Relaxed structures: amorphous Si36Al35Hf29 oxide

A learned potential made each cell by melting and quenching, and DFT then relaxed it at 0 K.

A cell of the glass, with its volume free (Al12Hf10O64Si13), relaxed in r2SCAN+rVV10:
99
Lattice="10.6131 0 0 0 10.6131 0 0 0 10.6131" pbc="T T T"
O 6.924 9.2 0.009
O 6.55 2.198 0.229
O 3.728 6.584 0.269
O 9.041 4.46 0.396
Si 5.221 6.149 0.581
Hf 8.81 9.003 0.552
Hf 7.205 3.856 0.736
Si 3.832 0.858 0.949
O 5.245 0.026 0.956
O 5.183 4.588 1.114
O 8.832 7.064 1.128
O 10.482 10.14 1.071
O 7.889 0.349 1.394
Al 2.025 6.204 1.377
O 6.002 7.161 1.544
O 2.724 10.513 1.546
O 3.931 2.326 1.628
O 0.357 5.508 1.635
Al 5.956 9.043 1.585
O 8.575 2.76 2.175
Si 4.061 3.832 2.157
O 2.782 4.795 2.152
Al 1.154 10.539 2.211
O 2.247 7.662 2.286
O 0.774 1.619 2.444
O 7.489 5.064 2.447
Hf 9.502 4.628 2.557
O 7.703 8.68 2.577
Si 8.16 1.277 2.692
Al 7.53 6.833 2.677
O 5.014 8.998 3.078
O 4.877 3.986 3.524
O 9.098 0.338 3.638
O 6.889 1.566 3.722
Si 1.007 2.295 3.843
O 1.319 9.835 3.772
O 9.09 6.34 3.907
O 10.542 3.604 4.049
O 2.426 2.99 4.097
Hf 2.493 8.105 4.103
Al 8.297 9.461 4.077
O 6.237 6.86 4.242
O 3.55 6.242 4.53
O 1.003 6.657 4.513
Si 5.639 8.43 4.458
O 9.777 8.724 4.68
Hf 2.199 4.809 4.862
Si 10.107 7.148 4.927
Hf 5.321 5.093 5.032
O 6.891 9.239 5.051
O 0.59 1.481 5.204
Si 7.156 2.121 5.23
O 4.242 8.479 5.331
Al 0.396 10.25 5.296
O 6.534 3.561 5.49
O 8.717 2.12 5.7
Al 10.173 3.112 5.925
O 1.548 8.975 6.011
O 3.746 4.337 6.16
O 0.811 4.502 6.278
O 6.823 0.967 6.376
O 8.978 4.571 6.406
O 10.099 7.069 6.594
O 9.911 10.314 6.842
Hf 3.454 8.775 7.185
O 4.64 1.823 7.333
Al 10.289 5.437 7.349
O 6.429 5.481 7.272
O 5.184 9.72 7.409
Si 5.635 0.62 7.504
Al 3.738 3.246 7.622
Si 7.878 4.653 7.635
O 2.704 10.571 7.585
O 10.259 2.477 7.679
Hf 8.515 1.286 7.779
Hf 0.196 8.817 7.9
O 1.819 7.642 8.055
O 2.175 2.878 8.184
O 4.263 6.926 8.208
O 7.694 3.186 8.275
Si 5.275 5.677 8.468
O 8.78 5.704 8.547
O 6.691 0.666 8.756
Si 0.74 3.102 8.786
O 4.51 4.322 8.75
O 0.403 4.73 8.879
Si 2.654 10.482 9.185
O 1.023 10.263 9.349
O 9.023 0.348 9.545
Al 2.811 7.32 9.519
O 9.757 8.105 9.495
O 3.356 9.035 9.508
O 6.169 5.913 9.868
O 3.399 1.053 9.986
O 0.452 2.32 10.167
Al 10.555 0.686 10.31
Hf 10.035 6.094 10.323
O 1.379 6.725 10.403
Al 6.751 0.478 10.549

A cell of the glass, with its volume free (Al12Hf10O62Si12), relaxed in r2SCAN+rVV10:
96
Lattice="10.8871 0 0 0 10.8871 0 0 0 10.8871" pbc="T T T"
O 5.543 4.081 0.06
O 6.353 1.629 0.311
Hf 1.798 5.088 0.452
Al 10.042 10.455 0.503
Hf 4.014 2.574 0.574
O 8.737 2.962 0.618
O 0.906 9.661 0.585
O 0.091 4.056 0.705
Al 1.789 0.4 0.815
O 0.042 1.09 0.77
O 8.246 10.709 0.8
O 3.625 0.587 1.197
O 7.921 5.286 1.224
Hf 6.873 3.33 1.318
Si 3.235 7.535 1.269
Al 4.879 10.206 1.252
Al 10.266 2.577 1.382
O 4.351 8.596 1.387
O 2.377 3.329 1.543
O 3.756 6.049 1.773
O 9.929 9.606 2.102
O 1.981 8.003 2.214
O 5.028 2.847 2.306
O 1.318 5.604 2.408
Al 0.729 9.223 2.433
Hf 8.007 9.771 2.748
O 5.994 10.343 2.675
O 1.554 10.833 2.686
O 7.871 7.821 2.778
O 10.711 2.806 3.062
Hf 7.657 5.947 3.081
O 7.468 3.314 3.358
Hf 1.443 3.821 3.365
Si 4.158 5.868 3.376
O 8.53 0.818 3.546
O 5.736 5.905 3.462
Al 1.523 6.85 3.661
O 3.467 4.525 3.944
O 0.296 8.106 3.886
O 2.547 2.257 4.024
Si 2.117 0.681 4.064
O 9.244 5.429 4.113
O 3.294 7.063 4.123
Si 7.575 1.967 4.237
Al 5.224 10.558 4.306
O 3.543 0.043 4.362
O 6.053 1.356 4.503
Hf 4.558 2.899 4.666
O 8.816 9.528 4.678
O 0.845 5.488 4.855
O 0.772 0.692 4.978
Al 10.014 8.346 5.14
O 5.328 9.087 5.148
Hf 9.776 0.341 5.337
Si 10.187 5.477 5.399
O 5.624 4.231 5.643
Al 4.02 8.04 5.569
O 8.385 1.942 5.677
O 9.739 6.923 6.135
O 2.494 8.744 6.08
O 10.785 9.5 6.175
O 4.518 6.599 6.348
O 3.95 2.216 6.417
O 7.15 6.274 6.394
O 9.937 4.356 6.522
Si 5.695 5.559 6.635
Si 1.295 9.217 7.008
O 9.143 0.269 7.325
O 6.189 1.172 7.257
Al 7.815 1.589 7.423
Al 8.343 6.981 7.405
Si 4.707 1.567 7.708
O 1.465 10.633 7.798
Si 9.266 4.209 8
O 0.836 8.024 8.029
O 8.363 8.632 7.951
O 8.094 3.141 8.081
O 3.99 0.195 8.171
O 5.559 5.133 8.186
Si 8.864 10.03 8.541
O 8.754 5.711 8.598
Si 2.624 10.797 8.957
O 4.66 2.503 9.052
O 7.787 0.23 9.217
O 10.314 3.899 9.168
Al 4.77 4.233 9.359
O 2.668 9.332 9.641
O 9.989 9.738 9.708
Hf 1.021 8.22 9.949
O 2.242 1.031 10.077
O 3.162 4.26 10.159
O 0.053 6.437 10.634
Si 7.017 0.256 10.67
Hf 9.508 4.995 10.651
O 5.866 10.063 10.721
O 2.525 7.028 10.774

A cell of the glass, with its volume free (Al12Hf10O64Si13), relaxed in r2SCAN+rVV10:
99
Lattice="10.6969 0 0 0 10.6969 0 0 0 10.6969" pbc="T T T"
O 5.226 1.204 0.309
O 4.842 4.613 0.414
O 2.086 3.749 0.547
O 2.767 0.507 0.638
O 6.393 6.593 0.757
O 0.418 10.167 0.933
O 7.798 2.036 0.951
O 5.444 9.046 1.132
O 10.232 2.799 1.353
O 7.901 9.068 1.587
Si 1.771 -0.001 1.794
Al 1.219 3.031 1.833
Al 5.275 5.534 1.846
Al 9.579 9.637 1.893
Si 6.421 9.194 2.431
O 1.5 1.414 2.575
Al 9.145 2.08 2.603
O 10.278 8.293 2.719
O 2.215 9.548 2.786
O 9.199 0.336 2.87
O 3.946 5.176 2.994
O 6.533 5.238 3.059
O 6.18 10.562 3.175
O 8.402 3.429 3.432
O 1.656 3.77 3.395
O 6.379 7.967 3.439
O 5.486 2.612 3.78
Al 6.774 3.723 3.908
Al 7.193 6.572 3.989
Si 2.921 4.613 4.072
O 10.17 2.133 4.233
O 8.908 6.557 4.214
Si 9.862 7.879 4.204
O 3.361 0.542 4.597
Hf 5.406 0.91 4.634
O 3.905 8.165 4.644
Hf 1.606 1.916 4.76
Hf 2.383 9.473 4.793
O 9.028 9.085 4.888
O 0.753 0.041 5.027
O 2.369 5.848 4.954
Hf 9.345 0.296 5.12
O 0.641 7.773 5.076
O 7.437 1.205 5.345
O 3.245 3.464 5.263
Hf 9.471 3.833 5.346
O 6.177 6.529 5.495
O 7.303 4.141 5.575
Si 5.054 7.76 5.662
Si 1.144 6.371 5.84
O 10.583 5.416 5.866
O 5.826 9.212 6.048
O 0.541 3.011 6.108
O 5.043 1.479 6.64
O 2.223 1.538 6.827
Al 6.505 5.302 6.857
O 2.822 9.489 6.944
O 4.465 7.153 7.042
O 9.671 0.32 7.15
Hf 6.963 2.271 7.141
O 8.944 2.871 7.055
Hf 3.755 2.928 7.233
O 5.508 3.865 7.171
O 1.792 6.721 7.335
O 8.078 5.801 7.389
O 8.013 8.438 7.384
Si 6.681 9.351 7.426
O 7.21 0.146 7.701
Hf 0.11 1.948 7.799
Al 2.659 0.252 7.963
Si 8.591 7.112 8.11
O 10.174 7.159 8.165
Hf 3.664 8.246 8.468
Si 0.938 6.954 8.725
O 5.811 8.754 8.696
Al 8.734 0.108 8.802
O 1.132 0.339 8.845
O 0.968 3.364 8.873
O 3.356 4.436 8.919
O 5.985 5.485 8.924
O 3.522 1.761 8.98
O 6.79 2.288 9.167
O 1.536 8.347 9.349
O 3.757 10.127 9.283
O 9.46 1.665 9.429
O 8.039 7.119 9.649
O 9.518 9.47 9.629
Si 4.555 5.347 9.709
Si 1.868 4.299 9.771
O 1.176 5.774 9.777
O 3.862 6.807 9.808
Al 0.498 9.755 9.841
Si 3.891 0.773 10.231
Al 7.268 5.6 10.224
O 7.335 10.608 10.157
O 8.497 4.458 10.361
Si 6.766 1.401 10.533
Hf 6.848 8.58 10.539
Al 9.081 2.898 10.656

A cell of the glass, with its volume free (Al12Hf10O62Si12), relaxed in r2SCAN+rVV10:
96
Lattice="10.3743 0 0 0 10.3743 0 0 0 10.3743" pbc="T T T"
O 6.886 3.751 0.095
Hf 0.253 9.294 0.265
O 2.716 4.634 0.477
O 9.596 7.279 0.603
O 2.797 9.276 0.622
O 6.593 0.686 0.716
Si 8.219 0.578 0.822
Si 10.202 5.772 0.802
Hf 7.595 7.727 0.856
Al 4.045 8.072 0.897
O 0.951 0.581 1.044
Al 2.795 0.709 0.996
O 9.377 4.484 1.095
Al 7.975 3.582 1.409
O 8.686 9.505 1.424
O 5.605 8.707 1.52
O 8.739 1.919 1.638
Si 3.388 5.131 1.791
O 5 5.137 1.913
O 3.145 6.88 1.921
Si 5.766 10.31 1.953
O 0.811 5.971 2.075
O 4.27 0.523 2.156
O 2.462 2.053 2.188
O 0.978 8.609 2.331
O 7.741 6.661 2.419
Hf 0.398 1.887 2.486
Si 1.663 7.179 2.675
O 7.315 4.145 2.938
O 6.653 0.178 3.226
Si 5.706 4.379 3.196
O 2.8 4.65 3.212
O 4.968 3.007 3.372
Al 3.734 1.795 3.487
O 0.365 3.56 3.54
O 0.525 0.555 3.833
Al 7.68 5.896 4.004
Al 1.071 9.226 4.086
Si 1.751 3.939 4.266
O 1.827 7.422 4.259
O 5.901 5.441 4.428
O 2.398 2.462 4.728
Al 6.946 0.847 4.78
O 2.519 10.029 4.825
O 4.633 1.119 4.949
O 7.367 7.409 4.945
O 4.624 8.048 4.947
O 8.652 0.779 4.992
O 10.043 8.751 5.137
O 6.866 2.548 5.491
O 1.644 4.943 5.46
O 8.608 5.292 5.467
Al 5.706 6.849 5.636
Al 1.825 1.057 5.68
Hf 4.28 9.63 5.941
Si 9.475 10.113 5.853
Al 5.237 2.374 6.078
O 6.341 10.186 6.092
Hf 2.332 6.635 6.196
O 4.254 3.702 6.35
O 0.364 0.547 6.537
Hf 8.625 7.263 6.516
Hf 8.406 3.498 6.594
O 4.277 6.117 6.596
O 10.23 3.054 6.993
O 0.443 6.744 7.033
O 2.663 8.509 6.966
O 8.603 9.407 7.065
O 2.932 0.933 7.19
O 6.588 7.186 7.225
Si 4.008 4.717 7.587
O 5.338 1.681 7.799
O 8.17 1.689 7.831
Hf 6.949 0.046 7.987
O 2.514 5.356 8.018
O 4.896 9.366 7.954
O 7.733 4.57 8.101
Hf 10.247 1.558 8.408
Si 3.791 1.743 8.368
O 3.31 3.244 8.614
Si 0.206 6.843 8.637
O 9.014 7.191 8.551
O 5.198 4.871 8.675
Al 5.813 7.741 8.731
Hf 2.881 9.243 8.797
O 1.062 10.258 8.983
Al 1.896 4.194 9.345
Si 6.674 4.846 9.307
O 1.239 7.875 9.384
O 6.964 8.948 9.428
O 0.815 2.812 9.551
O 0.473 5.508 9.641
O 4.234 7.638 9.609
O 3.555 0.86 9.71
O 9.087 0.436 9.827
O 6.721 6.407 9.919

A cell of the glass, with its volume free (Al12Hf10O62Si12), relaxed in r2SCAN+rVV10:
96
Lattice="10.6929 0 0 0 10.6929 0 0 0 10.6929" pbc="T T T"
Al 8.687 0.635 0.236
O 3.682 4.131 0.473
O 1.843 5.978 0.531
Si 4.931 8.265 0.636
O 7.328 1.962 0.653
O 1.184 3.353 0.708
Al 1.18 1.525 0.823
O 10.046 1.659 0.856
Hf 8.395 5.727 0.89
O 6.593 4.593 1.054
O 3.403 8.568 1.144
Al 8.974 8.638 1.053
Hf 1.653 7.784 1.172
Al 10.115 3.464 1.436
O 8.2 10.246 1.635
O 10.271 5.334 1.87
O 5.916 8.065 1.874
O 2.92 1.825 1.97
O 10.507 8.644 1.951
O 1.326 0.035 2.074
Al 6.782 2.981 2.093
Al 3.583 3.495 2.182
O 8.257 7.3 2.204
O 8.461 3.65 2.474
O 5.142 3.25 2.942
Si 2.558 0.64 3.008
Si 7.98 0.214 3.144
O 2.528 4.451 3.14
O 1.756 7.178 3.116
Al 0.065 9.905 3.081
O 7.124 1.534 3.171
O 0.186 3.115 3.154
Hf 0.788 5.239 3.448
O 9.621 0.489 3.53
O 3.642 10.247 3.471
Hf 6.849 7.851 3.648
O 7.497 9.646 4.005
Si 8.475 3.828 4.132
O 1.684 1.106 4.306
Al 10.628 1.836 4.323
O 4.939 7.916 4.273
O 6.993 4.23 4.491
O 9.53 5.011 4.452
Al 5.413 3.546 4.745
Al 1.555 7.863 4.7
Si 4.184 9.234 4.678
O 0.557 9.332 4.666
O 9.026 2.57 5.027
O 0.618 6.521 5.242
O 7.667 7.173 5.446
O 2.805 8.844 5.519
O 4.442 4.659 5.61
O 5.135 10.153 5.581
O 5.41 2.096 5.706
O 0.03 1.185 6.042
Hf 9.461 6.251 6.082
Hf 1.536 10.58 6.162
Si 4.776 0.825 6.374
O 3.176 0.861 6.612
Al 9.118 1.649 6.578
O 8.023 0.33 6.733
Si 4.152 5.397 6.997
O 2.532 5.723 6.999
O 7.968 5.239 7.056
O 5.113 6.737 7.12
O 10.508 5.043 7.499
Hf 6.984 7.065 7.516
O 9.196 7.671 7.505
O 5.541 0.425 7.835
Si 7.127 10.528 7.935
O 9.179 2.513 8.032
Si 1.299 5.566 8.046
O 0.787 9.94 7.978
O 6.992 8.968 8.134
O 4.506 4.613 8.376
Hf 8.673 4.229 8.65
O 0.96 7.003 8.673
O 3.265 9.913 8.835
Hf 10.221 8.336 9.045
O 1.778 4.446 9.126
O 6.79 3.381 9.187
O 7.485 0.711 9.338
Si 1.781 10.17 9.322
O 7.283 5.953 9.448
Al 4.66 10.662 9.469
Si 6.529 1.984 9.926
O 1.669 0.91 10.001
O 4.997 1.575 10.092
Hf 5.449 5.072 10.055
O 9.295 9.776 10.243
O 1.171 9.007 10.28
O 4.857 6.875 10.458
O 5.456 9.522 10.461
O 9.299 4.194 10.578
O 9.344 7.274 10.562
Si 2.125 4.494 10.688

A cell of the glass, with its volume free (Al12Hf10O64Si13), relaxed in r2SCAN+rVV10:
99
Lattice="10.7644 0 0 0 10.7644 0 0 0 10.7644" pbc="T T T"
O 0.857 3.693 0.083
O 5.009 0.671 0.213
O 7.065 5.577 0.194
O 2.014 6.019 0.238
Si 0.018 9.353 0.265
O 1.567 9.059 0.515
O 9.285 1.679 0.555
Hf 6.675 9.672 0.799
Hf 8.275 3.68 1.026
Al 0.644 5.207 1.119
Al 2.215 7.573 1.108
O 7.914 8.235 1.38
Hf 2.099 2.73 1.545
O 9.68 5.016 1.509
O 10.088 10.013 1.636
Si 4.359 0.537 1.693
O 6.527 3.512 1.889
O 3.679 7.629 1.95
O 2.86 0.828 2.094
O 3.869 3.403 2.131
Al 9.758 1.047 2.229
O 0.955 6.817 2.232
O 4.956 9.838 2.169
O 0.649 1.66 2.555
O 1.217 4.273 2.551
O 7.611 10.358 2.746
O 5.298 1.401 2.796
O 8.99 2.595 2.758
Si 5.3 3.146 2.832
Hf 9.035 8.839 3.106
Al 3.694 8.459 3.424
Hf 10.237 3.929 3.588
Si 0.994 7.039 3.836
O 2.445 9.582 3.831
O 9.847 0.096 3.909
Hf 6.047 10.596 3.917
Hf 1.51 0.476 4.048
O 7.917 7.531 4.094
O 10.763 8.284 4.052
O 8.686 4.965 4.171
O 5.481 3.494 4.34
O 2.641 7.02 4.348
O 5.04 8.884 4.62
O 0.381 5.836 4.78
Si 7.999 6.154 4.985
O 0.157 2.912 5.099
O 2.744 1.297 5.281
O 6.262 0.687 5.522
Si 9.65 0.173 5.552
O 6.68 5.665 5.71
Si 3.198 6.382 5.835
Al 5.653 4.249 5.885
O 4.081 5.109 5.95
O 8.989 9.532 5.949
O 0.447 0.402 5.992
O 8.822 1.465 6.062
O 9.129 6.594 6.18
Si 4.853 8.945 6.306
Si 0.105 6.113 6.473
O 3.744 7.777 6.539
O 1.83 6.375 6.693
O 4.215 10.385 6.672
O 6.059 2.783 6.916
Al 5.298 1.11 6.987
Hf 10.363 2.797 6.96
Al 9.216 8.188 7.042
O 6.198 8.745 7.108
Hf 2.351 0.657 7.17
O 0.03 4.702 7.222
O 8.462 3.645 7.326
Al 7.661 1.943 7.411
O 0.091 7.61 7.351
Al 1.845 7.973 7.739
O 1.862 9.675 7.749
O 6.643 0.529 8.066
O 1.202 2.202 8.086
O 3.991 1.531 8.186
O 9.145 1.471 8.509
O 6.54 5.114 8.51
O 8.414 8.571 8.519
Al 6.929 9.56 8.506
Si 8.107 4.599 8.616
O 2.644 4.603 8.837
O 8.987 5.906 8.959
O 2.723 7.354 9.059
Al 1.78 3.232 9.406
Si 3.012 5.912 9.667
Al 4.465 2.001 9.826
O 8.235 3.523 9.821
O 10.5 10.527 9.929
Si 9.206 0.764 9.956
Si 5.843 4.94 10.005
O 6.391 8.554 9.977
O 5.428 3.387 10.117
O 4.546 5.881 10.171
Hf 8.219 7.276 10.207
O 7.848 10.637 10.273
O 2.83 2.231 10.438
O 10.044 7.943 10.693
